Relaxed surfaces of VMg4O5 (I4/m)

Miller indices refer to the conventional cell with roughly a = 6.7 Å, c = 4.2 Å. A slab's termination, or an adsorbate's site, needn't be the most stable one. Unless it was free, the lattice is the bulk crystal's, which may come from another functional.

A (001) slab with CO added as an adsorbate (1 C, 32 Mg, 41 O and 8 V atoms), relaxed in r2SCAN+U with the first 20 atoms held:
82
Lattice="9.4637 0 0 0 9.4637 0 0 0 20.9168" pbc="T T F"
O 9.46 0 5.989
O 6.667 0.961 6.035
O 3.767 1.938 6.035
O 0.957 2.793 6.034
O 7.522 3.77 6.034
O 4.728 4.731 5.989
V 9.461 4.731 6.005
O 1.933 5.692 6.034
O 8.498 6.669 6.034
O 5.689 7.525 6.034
O 2.79 8.502 6.033
V 4.728 9.463 6.005
Mg 1.89 0.94 6.075
Mg 8.518 1.893 6.075
Mg 5.669 2.838 6.077
Mg 2.836 3.79 6.076
Mg 6.623 5.671 6.076
Mg 3.789 6.624 6.077
Mg 0.938 7.57 6.076
Mg 7.567 8.523 6.076
O 4.728 -0.001 8.113
Mg 6.626 0.943 8.145
Mg 3.784 1.897 8.144
Mg 0.94 2.833 8.144
Mg 7.562 3.788 8.145
O 9.459 4.731 8.119
Mg 1.893 5.676 8.145
Mg 8.516 6.63 8.147
Mg 5.673 7.565 8.145
Mg 2.83 8.519 8.145
O 1.926 0.953 8.162
O 8.507 1.93 8.162
O 5.682 2.801 8.162
O 2.798 3.778 8.162
V 4.729 4.732 8.151
O 6.659 5.685 8.164
O 3.774 6.662 8.162
O 0.949 7.532 8.163
O 7.53 8.509 8.163
V 9.46 9.463 8.151
O 6.658 0.955 10.249
O 2.798 8.51 10.25
V 4.728 0 10.262
Mg 1.894 0.943 10.269
O 3.774 1.93 10.251
Mg 8.516 1.896 10.268
O 0.949 2.802 10.251
Mg 5.671 2.834 10.268
Mg 2.83 3.786 10.268
O 7.531 3.778 10.253
O 4.728 4.731 10.3
V 9.458 4.736 10.271
O 1.926 5.683 10.252
Mg 6.631 5.679 10.275
Mg 3.785 6.629 10.269
O 8.507 6.66 10.264
O 5.681 7.532 10.252
Mg 0.936 7.564 10.275
Mg 7.564 8.516 10.275
O 9.46 9.463 10.301
Mg 6.62 0.939 12.336
Mg 3.787 1.892 12.338
Mg 0.94 2.833 12.337
Mg 7.564 3.784 12.332
Mg 1.895 5.674 12.334
Mg 5.666 7.573 12.335
Mg 2.834 8.523 12.336
O 4.724 0.001 12.424
V 9.46 0.001 12.411
O 1.932 0.961 12.381
O 8.499 1.935 12.381
O 5.689 2.792 12.38
O 2.792 3.77 12.38
O 0.003 4.716 12.424
V 4.728 4.73 12.408
O 6.655 5.685 12.384
Mg 8.519 6.642 12.402
O 3.77 6.668 12.38
O 0.971 7.531 12.376
O 7.513 8.515 12.375
C 8.509 6.246 14.753
O 8.484 5.758 15.771

A (001) slab with CO added as an adsorbate (1 C, 32 Mg, 41 O and 8 V atoms), relaxed in r2SCAN+U with the first 20 atoms held:
82
Lattice="9.4637 0 0 0 9.4637 0 0 0 20.9168" pbc="T T F"
O 9.46 0 5.989
O 6.667 0.961 6.035
O 3.767 1.938 6.035
O 0.957 2.793 6.034
O 7.522 3.77 6.034
O 4.728 4.731 5.989
V 9.461 4.731 6.005
O 1.933 5.692 6.034
O 8.498 6.669 6.034
O 5.689 7.525 6.034
O 2.79 8.502 6.033
V 4.728 9.463 6.005
Mg 1.89 0.94 6.075
Mg 8.518 1.893 6.075
Mg 5.669 2.838 6.077
Mg 2.836 3.79 6.076
Mg 6.623 5.671 6.076
Mg 3.789 6.624 6.077
Mg 0.938 7.57 6.076
Mg 7.567 8.523 6.076
O 4.728 -0.001 8.112
Mg 6.626 0.944 8.145
Mg 3.783 1.896 8.144
Mg 0.941 2.833 8.145
Mg 7.564 3.787 8.144
O 9.46 4.731 8.112
Mg 1.893 5.676 8.144
Mg 8.516 6.629 8.145
Mg 5.673 7.566 8.144
Mg 2.831 8.519 8.145
V 9.46 0 8.15
O 1.926 0.953 8.161
O 8.507 1.93 8.161
O 5.68 2.803 8.163
O 2.8 3.779 8.163
V 4.728 4.731 8.16
O 6.656 5.683 8.163
O 3.776 6.66 8.163
O 0.95 7.533 8.161
O 7.53 8.51 8.161
O 3.773 1.927 10.247
O 7.532 3.776 10.247
O 1.925 5.686 10.247
O 5.683 7.535 10.247
V 4.728 -0.001 10.261
O 9.46 -0.001 10.301
Mg 1.894 0.944 10.269
O 6.658 0.953 10.252
Mg 8.515 1.897 10.268
O 0.95 2.801 10.252
Mg 5.669 2.84 10.27
Mg 2.837 3.791 10.269
O 4.729 4.731 10.349
V 9.46 4.731 10.261
Mg 6.62 5.672 10.269
Mg 3.788 6.623 10.27
O 8.506 6.661 10.252
Mg 0.941 7.565 10.269
O 2.798 8.509 10.252
Mg 7.563 8.518 10.269
Mg 6.621 0.94 12.337
Mg 3.787 1.893 12.334
Mg 0.938 2.839 12.337
Mg 7.567 3.79 12.333
Mg 1.89 5.673 12.335
Mg 8.519 6.624 12.337
Mg 5.67 7.57 12.334
Mg 2.836 8.522 12.337
O 4.728 -0.001 12.422
V 9.46 -0.001 12.411
O 1.935 0.965 12.379
O 8.494 1.938 12.378
O 5.679 2.811 12.354
O 2.808 3.781 12.353
O 9.46 4.731 12.422
O 6.649 5.682 12.354
O 3.778 6.651 12.353
O 0.962 7.525 12.379
O 7.522 8.497 12.378
V 4.729 4.731 12.543
C 4.737 4.729 14.563
O 4.754 4.725 15.711

A (001) slab with H2O added as an adsorbate (2 H, 32 Mg, 41 O and 8 V atoms), relaxed in r2SCAN+U with the first 20 atoms held:
83
Lattice="9.4637 0 0 0 9.4637 0 0 0 20.9168" pbc="T T F"
O 9.46 0 5.989
O 6.667 0.961 6.035
O 3.767 1.938 6.035
O 0.957 2.793 6.034
O 7.522 3.77 6.034
O 4.728 4.731 5.989
V 9.461 4.731 6.005
O 1.933 5.692 6.034
O 8.498 6.669 6.034
O 5.689 7.525 6.034
O 2.79 8.502 6.033
V 4.728 9.463 6.005
Mg 1.89 0.94 6.075
Mg 8.518 1.893 6.075
Mg 5.669 2.838 6.077
Mg 2.836 3.79 6.076
Mg 6.623 5.671 6.076
Mg 3.789 6.624 6.077
Mg 0.938 7.57 6.076
Mg 7.567 8.523 6.076
O 4.729 0 8.115
Mg 6.625 0.944 8.146
Mg 3.785 1.898 8.145
Mg 0.941 2.833 8.144
Mg 7.561 3.788 8.144
O 9.459 4.731 8.114
Mg 1.895 5.675 8.145
Mg 8.515 6.628 8.146
Mg 5.673 7.565 8.145
Mg 2.831 8.519 8.145
O 1.928 0.953 8.162
O 8.506 1.93 8.163
O 5.682 2.801 8.165
O 2.798 3.777 8.163
V 4.728 4.732 8.153
O 6.659 5.685 8.165
O 3.775 6.663 8.162
O 0.949 7.532 8.162
O 7.529 8.51 8.164
V 9.46 9.463 8.151
O 0.948 2.797 10.248
O 2.797 8.512 10.249
V 4.729 -0.001 10.265
Mg 1.894 0.942 10.268
O 6.659 0.956 10.257
O 3.781 1.93 10.256
Mg 8.519 1.893 10.267
Mg 5.668 2.84 10.277
Mg 2.835 3.791 10.272
O 7.526 3.778 10.256
V -0.001 4.731 10.263
O 4.726 4.734 10.301
O 1.925 5.686 10.251
Mg 6.619 5.674 10.277
Mg 3.785 6.625 10.273
O 8.505 6.659 10.256
O 5.686 7.532 10.256
Mg 0.942 7.563 10.271
Mg 7.563 8.517 10.271
O 9.459 9.461 10.301
Mg 6.627 0.932 12.341
Mg 3.778 1.891 12.338
Mg 0.945 2.835 12.336
Mg 7.591 3.788 12.321
Mg 1.902 5.668 12.345
Mg 8.529 6.627 12.341
Mg 5.662 7.573 12.338
Mg 2.834 8.52 12.337
O 4.729 0.004 12.426
O 1.934 0.955 12.379
O 8.505 1.936 12.38
O 5.703 2.785 12.425
O 2.784 3.759 12.365
O 0.001 4.729 12.424
O 6.682 5.69 12.414
O 3.765 6.683 12.366
O 0.957 7.523 12.382
O 7.522 8.501 12.384
V 0 9.46 12.411
V 4.724 4.734 12.459
H 5.487 3.613 14.436
H 5.935 5.063 14.629
O 5.149 4.498 14.656

A (001) slab with H2O added as an adsorbate (2 H, 32 Mg, 41 O and 8 V atoms), relaxed in r2SCAN+U with the first 20 atoms held:
83
Lattice="9.4637 0 0 0 9.4637 0 0 0 20.9168" pbc="T T F"
O 9.46 0 5.989
O 6.667 0.961 6.035
O 3.767 1.938 6.035
O 0.957 2.793 6.034
O 7.522 3.77 6.034
O 4.728 4.731 5.989
V 9.461 4.731 6.005
O 1.933 5.692 6.034
O 8.498 6.669 6.034
O 5.689 7.525 6.034
O 2.79 8.502 6.033
V 4.728 9.463 6.005
Mg 1.89 0.94 6.075
Mg 8.518 1.893 6.075
Mg 5.669 2.838 6.077
Mg 2.836 3.79 6.076
Mg 6.623 5.671 6.076
Mg 3.789 6.624 6.077
Mg 0.938 7.57 6.076
Mg 7.567 8.523 6.076
O 4.728 -0.001 8.114
Mg 6.627 0.942 8.145
Mg 3.784 1.897 8.143
Mg 0.939 2.834 8.143
Mg 7.562 3.788 8.144
O 9.459 4.733 8.113
Mg 1.892 5.677 8.145
Mg 5.674 7.566 8.145
Mg 2.829 8.518 8.145
O 1.926 0.952 8.161
O 8.507 1.929 8.162
O 5.681 2.8 8.162
O 2.797 3.779 8.162
V 4.729 4.732 8.151
O 6.66 5.686 8.165
Mg 8.516 6.63 8.15
O 3.775 6.663 8.163
O 0.949 7.532 8.166
O 7.53 8.508 8.166
V 9.459 9.461 8.152
O 0.949 2.798 10.248
V 4.728 0.001 10.262
Mg 1.896 0.945 10.264
O 6.66 0.952 10.253
O 3.774 1.93 10.25
Mg 8.514 1.9 10.265
Mg 5.671 2.836 10.268
Mg 2.831 3.787 10.266
O 7.529 3.775 10.251
O 4.725 4.731 10.297
V 9.459 4.733 10.265
O 1.927 5.688 10.254
Mg 6.632 5.677 10.276
Mg 3.785 6.629 10.267
O 8.509 6.664 10.277
O 5.683 7.536 10.254
Mg 0.935 7.561 10.284
O 2.796 8.512 10.253
Mg 7.564 8.513 10.284
O 9.457 9.455 10.303
Mg 6.611 0.95 12.337
Mg 3.785 1.899 12.337
Mg 0.939 2.848 12.334
Mg 7.565 3.789 12.34
Mg 1.902 5.664 12.332
Mg 5.659 7.566 12.332
Mg 2.844 8.527 12.336
V 0.004 0.031 12.398
O 4.72 0.003 12.423
O 1.93 0.967 12.38
O 8.501 1.938 12.38
O 5.688 2.793 12.378
O 2.792 3.768 12.376
O 0.007 4.716 12.412
V 4.73 4.73 12.407
O 6.651 5.684 12.367
Mg 8.508 6.577 12.428
O 3.77 6.669 12.377
O 0.987 7.539 12.413
O 7.504 8.531 12.414
H 0.114 7.395 14.315
H 8.123 7.878 14.318
O 8.676 7.112 14.557

A (001) slab with H2O added as an adsorbate (2 H, 32 Mg, 41 O and 8 V atoms), relaxed in r2SCAN+U with the first 20 atoms held:
83
Lattice="9.4637 0 0 0 9.4637 0 0 0 20.9168" pbc="T T F"
O 9.46 0 5.989
O 6.667 0.961 6.035
O 3.767 1.938 6.035
O 0.957 2.793 6.034
O 7.522 3.77 6.034
O 4.728 4.731 5.989
V 9.461 4.731 6.005
O 1.933 5.692 6.034
O 8.498 6.669 6.034
O 5.689 7.525 6.034
O 2.79 8.502 6.033
V 4.728 9.463 6.005
Mg 1.89 0.94 6.075
Mg 8.518 1.893 6.075
Mg 5.669 2.838 6.077
Mg 2.836 3.79 6.076
Mg 6.623 5.671 6.076
Mg 3.789 6.624 6.077
Mg 0.938 7.57 6.076
Mg 7.567 8.523 6.076
O 4.729 0 8.115
Mg 6.625 0.945 8.146
Mg 3.785 1.898 8.145
Mg 0.941 2.833 8.144
Mg 7.561 3.787 8.144
O 9.459 4.73 8.114
Mg 1.895 5.675 8.145
Mg 8.515 6.628 8.145
Mg 5.672 7.565 8.145
Mg 2.831 8.519 8.145
O 1.928 0.953 8.163
O 8.505 1.93 8.163
O 5.682 2.801 8.165
O 2.798 3.777 8.163
V 4.728 4.732 8.153
O 6.659 5.684 8.164
O 3.775 6.663 8.162
O 0.949 7.533 8.162
O 7.529 8.511 8.164
V 9.46 9.463 8.15
O 0.948 2.797 10.248
O 1.925 5.685 10.25
O 2.797 8.512 10.249
Mg 1.893 0.942 10.267
O 6.657 0.959 10.261
O 3.783 1.931 10.259
Mg 8.518 1.893 10.268
Mg 5.668 2.841 10.276
Mg 2.835 3.791 10.274
O 7.525 3.774 10.257
V -0.001 4.731 10.261
O 4.728 4.735 10.304
Mg 6.619 5.674 10.277
Mg 3.785 6.625 10.273
O 8.507 6.66 10.252
O 5.685 7.533 10.254
Mg 0.942 7.563 10.27
Mg 7.562 8.516 10.27
V 4.729 9.462 10.265
O 9.457 9.461 10.301
Mg 6.63 0.924 12.342
Mg 3.769 1.884 12.338
Mg 0.944 2.836 12.336
Mg 7.597 3.797 12.321
Mg 1.9 5.667 12.344
Mg 8.526 6.626 12.337
Mg 5.664 7.564 12.339
Mg 2.834 8.517 12.337
O 4.729 0.001 12.426
O 1.931 0.953 12.378
O 8.503 1.937 12.382
O 2.784 3.758 12.362
O 0.003 4.73 12.423
O 6.681 5.688 12.393
O 3.763 6.68 12.369
O 0.957 7.524 12.381
O 7.522 8.499 12.384
V -0.001 9.46 12.41
O 5.702 2.779 12.451
V 4.721 4.737 12.464
H 5.459 3.431 14.158
O 5.037 4.189 14.632
H 5.761 4.716 14.985

A (001) slab (32 Mg, 40 O and 8 V atoms), relaxed in r2SCAN+U with the first 20 atoms held:
80
Lattice="9.4637 0 0 0 9.4637 0 0 0 20.9168" pbc="T T F"
O 9.46 0 5.989
O 6.667 0.961 6.035
O 3.767 1.938 6.035
O 0.957 2.793 6.034
O 7.522 3.77 6.034
O 4.728 4.731 5.989
V 9.461 4.731 6.005
O 1.933 5.692 6.034
O 8.498 6.669 6.034
O 5.689 7.525 6.034
O 2.79 8.502 6.033
V 4.728 9.463 6.005
Mg 1.89 0.94 6.075
Mg 8.518 1.893 6.075
Mg 5.669 2.838 6.077
Mg 2.836 3.79 6.076
Mg 6.623 5.671 6.076
Mg 3.789 6.624 6.077
Mg 0.938 7.57 6.076
Mg 7.567 8.523 6.076
O 4.728 0 8.114
Mg 6.626 0.944 8.145
Mg 3.784 1.897 8.145
Mg 0.94 2.833 8.145
Mg 7.563 3.787 8.145
O 9.46 4.731 8.115
Mg 1.894 5.675 8.145
Mg 8.516 6.629 8.145
Mg 5.672 7.566 8.145
Mg 2.83 8.519 8.145
V 9.46 -0.001 8.151
O 1.927 0.953 8.163
O 8.506 1.93 8.163
O 5.681 2.801 8.163
O 2.798 3.778 8.163
V 4.728 4.731 8.152
O 6.659 5.684 8.163
O 3.775 6.662 8.163
O 0.949 7.533 8.163
O 7.529 8.51 8.163
V 4.728 -0.001 10.265
Mg 1.893 0.943 10.271
O 6.659 0.953 10.254
O 3.775 1.93 10.254
Mg 8.516 1.896 10.271
O 0.949 2.8 10.253
Mg 5.672 2.834 10.27
Mg 2.83 3.787 10.272
O 7.529 3.778 10.254
O 4.728 4.732 10.302
V 9.46 4.731 10.265
O 1.927 5.685 10.253
Mg 6.625 5.675 10.272
Mg 3.784 6.629 10.272
O 8.507 6.662 10.254
O 5.682 7.532 10.253
Mg 0.941 7.565 10.271
O 2.797 8.51 10.253
Mg 7.562 8.519 10.271
O 9.459 9.462 10.302
Mg 6.622 0.94 12.34
Mg 3.787 1.892 12.34
Mg 0.937 2.837 12.34
Mg 7.568 3.79 12.339
Mg 1.891 5.672 12.341
Mg 8.52 6.625 12.341
Mg 5.669 7.569 12.34
Mg 2.834 8.522 12.34
O 4.728 -0.001 12.425
V 9.46 -0.001 12.412
O 1.934 0.96 12.383
O 8.499 1.937 12.383
O 5.688 2.794 12.383
O 2.79 3.77 12.382
V 4.73 4.729 12.41
O 9.46 4.731 12.426
O 6.666 5.692 12.383
O 3.767 6.67 12.382
O 0.958 7.525 12.383
O 7.522 8.502 12.383
